Relaxed crystal structures

Si7C (P-43m), relaxed in r2SCAN:
{"group": "P-43m", "cell": {"a": 5.172}, "sites": [["Si", "3c", 0, 0.5, 0.5], ["Si", "4e", 0.2249, 0.2249, 0.2249], ["C", "1a", 0, 0, 0]]}

ThSi2 (I41/amd), relaxed in r2SCAN:
{"group": "I4_1/amd", "origin": 1, "cell": {"a": 4.132, "c": 14.425}, "sites": [["Th", "4a", 0, 0, 0], ["Si", "8e", 0, 0, 0.4167]]}

ScNbSi2 (P21/m), relaxed in r2SCAN:
{"group": "P2_1/m", "cell": {"a": 6.831, "b": 3.696, "c": 5.182, "beta": 88.1}, "sites": [["Nb", "2e", 0.1733, 0.25, 0.1232], ["Sc", "2e", 0.6793, 0.25, 0.3699], ["Si", "2e", 0.0391, 0.25, 0.642], ["Si", "2e", 0.5433, 0.25, 0.8595]]}

ZrTi3Si4 (Pmmn), relaxed in r2SCAN:
{"group": "Pmmn", "origin": 2, "cell": {"a": 3.592, "b": 3.641, "c": 18.996}, "sites": [["Zr", "2a", 0.25, 0.25, 0.0542], ["Ti", "2b", 0.25, 0.75, 0.2026], ["Ti", "2b", 0.25, 0.75, 0.6917], ["Ti", "2a", 0.25, 0.25, 0.5529], ["Si", "2a", 0.25, 0.25, 0.9072], ["Si", "2b", 0.25, 0.75, 0.8257], ["Si", "2b", 0.25, 0.75, 0.3368], ["Si", "2a", 0.25, 0.25, 0.4186]]}

HfGe8Si7 (F-43m), relaxed in r2SCAN:
{"group": "F-43m", "cell": {"a": 11.264}, "sites": [["Hf", "4a", 0, 0, 0], ["Si", "4b", 0.5, 0.5, 0.5], ["Si", "24g", 0.0005, 0.25, 0.25], ["Ge", "16e", 0.1315, 0.1315, 0.1315], ["Ge", "16e", 0.6247, 0.6247, 0.6247]]}

HfSi2 (Cmcm), relaxed in OFR2:
{"group": "Cmcm", "cell": {"a": 3.65, "b": 14.539, "c": 3.637}, "sites": [["Hf", "4c", 0, 0.1058, 0.25], ["Si", "4c", 0, 0.7497, 0.25], ["Si", "4c", 0, 0.4465, 0.25]]}

Li2PtSi3 (P63/mmc), relaxed in r2SCAN:
{"group": "P6_3/mmc", "cell": {"a": 5.054, "c": 7.8}, "sites": [["Li", "4f", "1/3", "2/3", 0.5658], ["Pt", "2a", 0, 0, 0], ["Si", "6h", 0.1763, 0.3526, 0.25]]}
